Relaxed crystal structures

Gd3Si2O6Cl5 (C2/m), relaxed in r2SCAN:
{"group": "C2/m", "cell": {"a": 10.613, "b": 10.497, "c": 11.792, "beta": 103.16}, "sites": [["Gd", "4e", 0.25, 0.25, 0], ["Gd", "8j", 0.1667, 0.2483, 0.6689], ["Si", "8j", 0.0361, 0.1448, 0.1429], ["O", "4g", 0, 0.1436, 0], ["O", "4i", 0.0472, 0, 0.1904], ["O", "8j", 0.0865, 0.2173, 0.828], ["O", "8j", 0.1739, 0.2163, 0.1719], ["Cl", "4i", 0.2268, 0, 0.668], ["Cl", "4i", 0.314, 0, 0.0034], ["Cl", "4i", 0.3798, 0, 0.3574], ["Cl", "8j", 0.1058, 0.2156, 0.4202]]}

NaGdSiSe4 (Pnma), relaxed in r2SCAN:
{"group": "Pbnm", "cell": {"a": 6.624, "b": 14.023, "c": 8.392}, "sites": [["Na", "4a", 0, 0, 0], ["Gd", "4c", 0.9884, 0.2751, 0.25], ["Si", "4c", 0.4189, 0.0969, 0.25], ["Se", "4c", 0.7554, 0.1004, 0.25], ["Se", "4c", 0.2102, 0.4478, 0.25], ["Se", "8d", 0.2685, 0.1767, 0.0405]]}

LiGdSiS4 (I-4), relaxed in r2SCAN:
{"group": "I-4", "cell": {"a": 6.417, "c": 7.016}, "sites": [["Gd", "2a", 0, 0, 0], ["Si", "2b", 0, 0, 0.5], ["Li", "2c", 0, 0.5, 0.25], ["S", "8g", 0.1928, 0.1877, 0.3249]]}

CsGdSiO4 (I-4), relaxed in r2SCAN:
{"group": "I-4", "cell": {"a": 6.056, "c": 8.599}, "sites": [["Gd", "2a", 0, 0, 0], ["Cs", "2b", 0, 0, 0.5], ["Si", "2c", 0, 0.5, 0.25], ["O", "8g", 0.0588, 0.2872, 0.1414]]}

KGdSiS4 (P21), relaxed in r2SCAN:
{"group": "P2_1", "cell": {"a": 6.45, "b": 6.638, "c": 8.61, "beta": 107.42}, "sites": [["K", "2a", 0.2701, 0.26, 0.0656], ["Gd", "2a", 0.2296, 0.2814, 0.5506], ["Si", "2a", 0.2209, 0.7453, 0.3231], ["S", "2a", 0.4164, 0.6946, 0.5665], ["S", "2a", 0.4168, 0.7461, 0.1677], ["S", "2a", 0.983, 0.5132, 0.2761], ["S", "2a", 1.0255, 0.0095, 0.2953]]}

KGdSiTe4 (Pnma), relaxed in r2SCAN:
{"group": "Pbnm", "cell": {"a": 7.449, "b": 15.516, "c": 9.213}, "sites": [["K", "4a", 0, 0, 0], ["Gd", "4c", 0.9985, 0.2786, 0.25], ["Si", "4c", 0.4296, 0.11, 0.25], ["Te", "4c", 0.7616, 0.1174, 0.25], ["Te", "4c", 0.1679, 0.4556, 0.25], ["Te", "8d", 0.2797, 0.19, 0.0417]]}

Ca2GdSiBr3 (P4/mmm), relaxed in r2SCAN:
{"group": "P4/mmm", "cell": {"a": 5.948, "c": 5.847}, "sites": [["Gd", "1a", 0, 0, 0], ["Si", "1b", 0, 0, 0.5], ["Ca", "2e", 0, 0.5, 0.5], ["Br", "2f", 0, 0.5, 0], ["Br", "1d", 0.5, 0.5, 0.5]]}

LiGdSiTe4 (Pnma), relaxed in r2SCAN:
{"group": "Pbnm", "cell": {"a": 6.998, "b": 14.811, "c": 8.908}, "sites": [["Li", "4a", 0, 0, 0], ["Gd", "4c", 0.9795, 0.2708, 0.25], ["Si", "4c", 0.4064, 0.0862, 0.25], ["Te", "4c", 0.7594, 0.0861, 0.25], ["Te", "4c", 0.2513, 0.4344, 0.25], ["Te", "8d", 0.2494, 0.1692, 0.0308]]}
